Relaxed structures: P-3m1 ZrS2(0001) on R-3m RbTmS2(10-14)

12 cells of ZrS2(0001) on 4 of RbTmS2(10-14), with [5-1-40] along [3-2-1-1]; the film is strained by +1.9% and −1.2% in the plane and +0.0% along its normal. The learned potential PET-MAD placed the film on the substrate, for up to three pairs of terminations. DFT then relaxed up to 6 Å on each side of the interface, with the rest of the substrate held and the rest of the film rigid, and the same atoms of each slab alone.

The interface (28 Rb, 152 S, 28 Tm and 48 Zr atoms), relaxed in r2SCAN+rVV10:
256
Lattice="3.9817 8.8867 0 -11.9452 8.8867 0 0 0 56" pbc="T T F"
Rb -7.958 6.901 7.082
Rb -3.977 6.901 7.082
Rb 0.005 6.9 7.082
S -9.953 9.548 7.14
S -5.971 9.548 7.14
S -1.989 9.548 7.14
S 1.992 9.548 7.14
Rb -7.958 15.787 7.082
Tm 0 2.396 7.586
S -1.991 4.309 7.574
Tm -7.963 11.283 7.586
Tm -3.982 11.283 7.586
Tm 0 11.283 7.586
S -9.954 13.196 7.574
S -5.973 13.196 7.574
S -1.991 13.196 7.574
S 0 2.485 10.235
S -7.964 11.372 10.235
S -3.982 11.372 10.235
S 0 11.372 10.235
Tm -1.992 4.403 10.34
Rb -9.952 8.766 10.333
Rb -5.971 8.766 10.333
Rb -1.989 8.766 10.333
Rb 1.993 8.766 10.333
Tm -9.955 13.29 10.34
Tm -5.973 13.29 10.34
Tm -1.992 13.29 10.34
S -7.964 6.242 10.55
S -3.982 6.242 10.55
S -0.001 6.242 10.55
S -7.964 15.129 10.55
S -1.991 4.356 13.126
S -9.954 13.243 13.126
S -5.973 13.243 13.126
S -1.991 13.243 13.126
Rb 0 1.751 13.358
Tm -7.963 6.194 13.358
Tm -3.982 6.194 13.358
Tm 0 6.194 13.358
Rb -7.963 10.637 13.358
Rb -3.982 10.637 13.358
Rb 0 10.637 13.358
Tm -7.963 15.081 13.358
S -9.954 8.032 13.59
S -5.973 8.032 13.59
S -1.991 8.032 13.59
S 1.991 8.032 13.59
S -7.963 6.14 16.077
S -3.982 6.14 16.077
S 0 6.14 16.077
S -7.963 15.027 16.077
Rb -1.991 3.535 16.309
Tm -9.954 7.978 16.309
Tm -5.973 7.978 16.309
Tm -1.991 7.978 16.309
Tm 1.991 7.978 16.309
Rb -9.954 12.421 16.309
Rb -5.973 12.421 16.309
Rb -1.991 12.421 16.309
S 0 0.929 16.541
S -7.963 9.816 16.541
S -3.982 9.816 16.541
S 0 9.816 16.541
S -9.954 7.924 19.028
S -5.973 7.924 19.028
S -1.991 7.924 19.028
S 1.991 7.924 19.028
Tm 0 0.875 19.26
Rb -3.982 5.319 19.26
Rb 0 5.319 19.26
Tm -7.963 9.762 19.26
Tm -3.982 9.762 19.26
Tm 0 9.762 19.26
Rb -7.963 14.205 19.26
Rb -3.982 14.205 19.26
S -1.991 2.713 19.492
S -9.954 11.6 19.492
S -5.973 11.6 19.492
S -1.991 11.6 19.492
S 0 0.834 22.013
S -7.961 9.72 22.014
S -3.977 9.724 22.014
S 0.003 9.721 22
Tm -1.983 2.642 22.23
Rb -2.002 7.156 22.247
Rb 2.003 7.158 22.238
Tm -9.957 11.52 22.228
Tm -5.97 11.518 22.224
Tm -1.986 11.53 22.222
Rb -5.962 7.168 22.257
Rb -5.972 16.059 22.256
S -3.976 4.512 22.387
S 0.003 4.519 22.377
S -7.96 13.398 22.361
S -3.979 13.406 22.36
S -9.956 11.592 24.944
S -5.967 11.601 24.947
S -1.992 11.599 24.937
Tm -7.96 13.445 24.947
Tm -3.982 13.453 24.945
S -1.973 2.695 24.951
Tm -3.962 4.54 24.998
Tm -0.001 4.566 24.979
Rb -0.003 8.975 25.301
S -5.958 6.278 25.394
S -1.997 6.274 25.39
S 1.999 6.274 25.379
S -5.967 15.16 25.391
Rb 0.026 0.079 25.601
Rb -7.946 9.012 25.558
Rb -3.989 9.037 25.569
S -3.564 3.929 28.487
S -0.22 5.399 28.498
S -9.167 12.051 28.536
S -0.544 1.681 28.55
S -6.543 6.147 28.577
S -3.215 7.625 28.567
S -9.508 8.366 28.567
S 0.127 9.101 28.567
S -6.184 9.823 28.562
S -2.899 11.319 28.557
S -5.853 13.543 28.56
S -8.846 15.787 28.56
Zr -1.433 3.669 29.933
Zr 1.889 5.139 29.952
Zr -4.446 5.885 29.982
Zr -1.109 7.344 29.98
Zr -7.404 8.08 30.034
Zr 2.23 8.834 30.034
Zr -4.082 9.586 30.041
Zr -10.377 10.335 30.018
Zr -0.776 11.079 29.972
Zr -7.063 11.811 29.994
Zr -3.763 13.3 30.007
Zr -6.753 15.499 29.994
S 0.661 3.416 31.398
S -2.313 5.602 31.396
S 0.998 7.083 31.415
S -1.955 9.318 31.42
S -8.276 10.071 31.444
S 1.339 10.831 31.401
S -1.637 13.011 31.424
S -7.965 13.761 31.417
S -7.604 17.479 31.444
S -5.295 7.836 31.452
S -4.973 11.541 31.451
S -4.662 15.247 31.453
S -0.532 1.647 34.406
S -3.518 3.869 34.406
S -0.2 5.35 34.406
S -6.504 6.09 34.406
S -3.186 7.572 34.406
S -9.491 8.312 34.406
S 0.132 9.053 34.406
S -6.173 9.793 34.406
S -2.855 11.274 34.406
S -9.159 12.015 34.406
S -5.841 13.496 34.406
S -8.827 15.718 34.406
Zr -1.415 3.611 35.842
Zr 1.903 5.092 35.842
Zr -4.401 5.833 35.842
Zr -1.083 7.314 35.842
Zr -7.388 8.055 35.842
Zr 2.235 8.795 35.842
Zr -4.07 9.536 35.842
Zr -10.374 10.276 35.842
Zr -0.752 11.017 35.842
Zr -7.056 11.757 35.842
Zr -3.738 13.239 35.842
Zr -6.724 15.46 35.842
S 0.693 3.354 37.277
S -2.293 5.575 37.277
S 1.025 7.056 37.277
S -5.28 7.797 37.277
S -1.962 9.278 37.277
S -8.266 10.018 37.277
S 1.356 10.759 37.277
S -4.948 11.5 37.277
S -1.63 12.981 37.277
S -7.934 13.721 37.277
S -4.616 15.202 37.277
S -7.602 17.424 37.277
S -0.532 1.647 40.26
S -3.518 3.869 40.26
S -0.2 5.35 40.26
S -6.504 6.09 40.26
S -3.186 7.572 40.26
S -9.491 8.312 40.26
S 0.132 9.053 40.26
S -6.173 9.793 40.26
S -2.855 11.274 40.26
S -9.159 12.015 40.26
S -5.841 13.496 40.26
S -8.827 15.718 40.26
Zr -1.415 3.611 41.696
Zr 1.903 5.092 41.696
Zr -4.401 5.833 41.696
Zr -1.083 7.314 41.696
Zr -7.388 8.055 41.696
Zr 2.235 8.795 41.696
Zr -4.07 9.536 41.696
Zr -10.374 10.276 41.696
Zr -0.752 11.017 41.696
Zr -7.056 11.757 41.696
Zr -3.738 13.239 41.696
Zr -6.724 15.46 41.696
S 0.693 3.354 43.131
S -2.293 5.575 43.131
S 1.025 7.056 43.131
S -5.28 7.797 43.131
S -1.962 9.278 43.131
S -8.266 10.018 43.131
S 1.356 10.759 43.131
S -4.948 11.5 43.131
S -1.63 12.981 43.131
S -7.934 13.721 43.131
S -4.616 15.202 43.131
S -7.602 17.424 43.131
S -0.521 1.613 46.057
S -3.507 3.834 46.057
S -0.189 5.316 46.057
S -6.493 6.056 46.057
S -3.175 7.537 46.057
S -9.48 8.278 46.057
S 0.143 9.018 46.057
S -6.161 9.759 46.057
S -2.843 11.24 46.057
S -9.148 11.981 46.057
S -5.83 13.462 46.057
S -8.816 15.684 46.057
Zr -1.402 3.583 47.488
Zr 1.916 5.064 47.488
Zr -4.388 5.805 47.488
Zr -1.07 7.286 47.488
Zr -7.374 8.026 47.488
Zr 2.248 8.767 47.488
Zr -4.056 9.507 47.488
Zr -10.361 10.248 47.488
Zr -0.738 10.989 47.488
Zr -7.042 11.729 47.488
Zr -3.724 13.21 47.488
Zr -6.711 15.432 47.488
S 0.706 3.316 48.923
S -2.28 5.538 48.923
S 1.038 7.019 48.923
S -5.266 7.759 48.923
S -1.948 9.241 48.923
S -8.253 9.981 48.923
S 1.37 10.722 48.923
S -4.935 11.462 48.923
S -1.616 12.943 48.923
S -7.921 13.684 48.923
S -4.603 15.165 48.923
S -7.589 17.387 48.923

The strained slab of P-3m1 ZrS2(0001) alone (96 S and 48 Zr atoms), relaxed in r2SCAN+rVV10:
144
Lattice="3.9817 8.8867 0 -11.9452 8.8867 0 0 0 33.6" pbc="T T F"
S -0.549 1.699 6.648
S -3.536 3.922 6.646
S -0.217 5.402 6.646
S -6.522 6.142 6.648
S -3.204 7.625 6.647
S -9.508 8.365 6.648
S 0.116 9.105 6.647
S -6.188 9.845 6.649
S -2.872 11.327 6.648
S -9.177 12.066 6.647
S -5.857 13.549 6.647
S -8.845 15.771 6.648
Zr -1.426 3.654 8.079
Zr 1.893 5.136 8.08
Zr -4.411 5.878 8.082
Zr -1.094 7.357 8.079
Zr -7.399 8.099 8.081
Zr 2.222 8.84 8.084
Zr -4.08 9.581 8.085
Zr -10.386 10.32 8.085
Zr -0.763 11.061 8.081
Zr -7.067 11.801 8.079
Zr -3.748 13.284 8.083
Zr -6.736 15.504 8.079
S 0.676 3.403 9.513
S -2.308 5.624 9.512
S 1.009 7.105 9.512
S -5.295 7.845 9.513
S -1.975 9.326 9.513
S -8.281 10.068 9.513
S 1.341 10.808 9.513
S -4.964 11.549 9.514
S -1.645 13.029 9.513
S -7.95 13.77 9.512
S -4.632 15.251 9.512
S -7.618 17.472 9.514
S -0.534 1.662 12.438
S -3.52 3.884 12.438
S -0.202 5.365 12.438
S -6.507 6.106 12.438
S -3.189 7.587 12.438
S -9.493 8.327 12.438
S 0.13 9.068 12.438
S -6.175 9.808 12.438
S -2.857 11.29 12.438
S -9.161 12.03 12.438
S -5.843 13.511 12.438
S -8.829 15.733 12.438
Zr -1.417 3.626 13.873
Zr 1.901 5.108 13.873
Zr -4.404 5.848 13.873
Zr -1.086 7.329 13.873
Zr -7.39 8.07 13.873
Zr 2.232 8.81 13.873
Zr -4.072 9.551 13.873
Zr -10.376 10.291 13.873
Zr -0.754 11.032 13.873
Zr -7.058 11.773 13.873
Zr -3.74 13.254 13.873
Zr -6.726 15.475 13.873
S 0.691 3.369 15.309
S -2.296 5.59 15.309
S 1.022 7.072 15.309
S -5.282 7.812 15.309
S -1.964 9.293 15.309
S -8.268 10.034 15.309
S 1.354 10.774 15.309
S -4.95 11.515 15.309
S -1.632 12.996 15.309
S -7.936 13.736 15.309
S -4.618 15.218 15.309
S -7.605 17.439 15.309
S -0.534 1.662 18.292
S -3.52 3.884 18.292
S -0.202 5.365 18.292
S -6.507 6.106 18.292
S -3.189 7.587 18.292
S -9.493 8.327 18.292
S 0.13 9.068 18.292
S -6.175 9.808 18.292
S -2.857 11.29 18.292
S -9.161 12.03 18.292
S -5.843 13.511 18.292
S -8.829 15.733 18.292
Zr -1.417 3.626 19.727
Zr 1.901 5.108 19.727
Zr -4.404 5.848 19.727
Zr -1.086 7.329 19.727
Zr -7.39 8.07 19.727
Zr 2.232 8.81 19.727
Zr -4.072 9.551 19.727
Zr -10.376 10.291 19.727
Zr -0.754 11.032 19.727
Zr -7.058 11.773 19.727
Zr -3.74 13.254 19.727
Zr -6.726 15.475 19.727
S 0.691 3.369 21.163
S -2.296 5.59 21.163
S 1.022 7.072 21.163
S -5.282 7.812 21.163
S -1.964 9.293 21.163
S -8.268 10.034 21.163
S 1.354 10.774 21.163
S -4.95 11.515 21.163
S -1.632 12.996 21.163
S -7.936 13.736 21.163
S -4.618 15.218 21.163
S -7.605 17.439 21.163
S -0.523 1.628 24.089
S -3.509 3.85 24.089
S -0.191 5.331 24.089
S -6.495 6.071 24.089
S -3.177 7.553 24.089
S -9.482 8.293 24.089
S 0.141 9.034 24.089
S -6.164 9.774 24.089
S -2.846 11.255 24.089
S -9.15 11.996 24.089
S -5.832 13.477 24.089
S -8.818 15.699 24.089
Zr -1.404 3.598 25.52
Zr 1.914 5.079 25.52
Zr -4.39 5.82 25.52
Zr -1.072 7.301 25.52
Zr -7.377 8.041 25.52
Zr 2.246 8.782 25.52
Zr -4.058 9.523 25.52
Zr -10.363 10.263 25.52
Zr -0.74 11.004 25.52
Zr -7.045 11.744 25.52
Zr -3.727 13.225 25.52
Zr -6.713 15.447 25.52
S 0.704 3.331 26.954
S -2.282 5.553 26.954
S 1.036 7.034 26.954
S -5.269 7.775 26.954
S -1.95 9.256 26.954
S -8.255 9.996 26.954
S 1.368 10.737 26.954
S -4.937 11.477 26.954
S -1.619 12.959 26.954
S -7.923 13.699 26.954
S -4.605 15.18 26.954
S -7.591 17.402 26.954
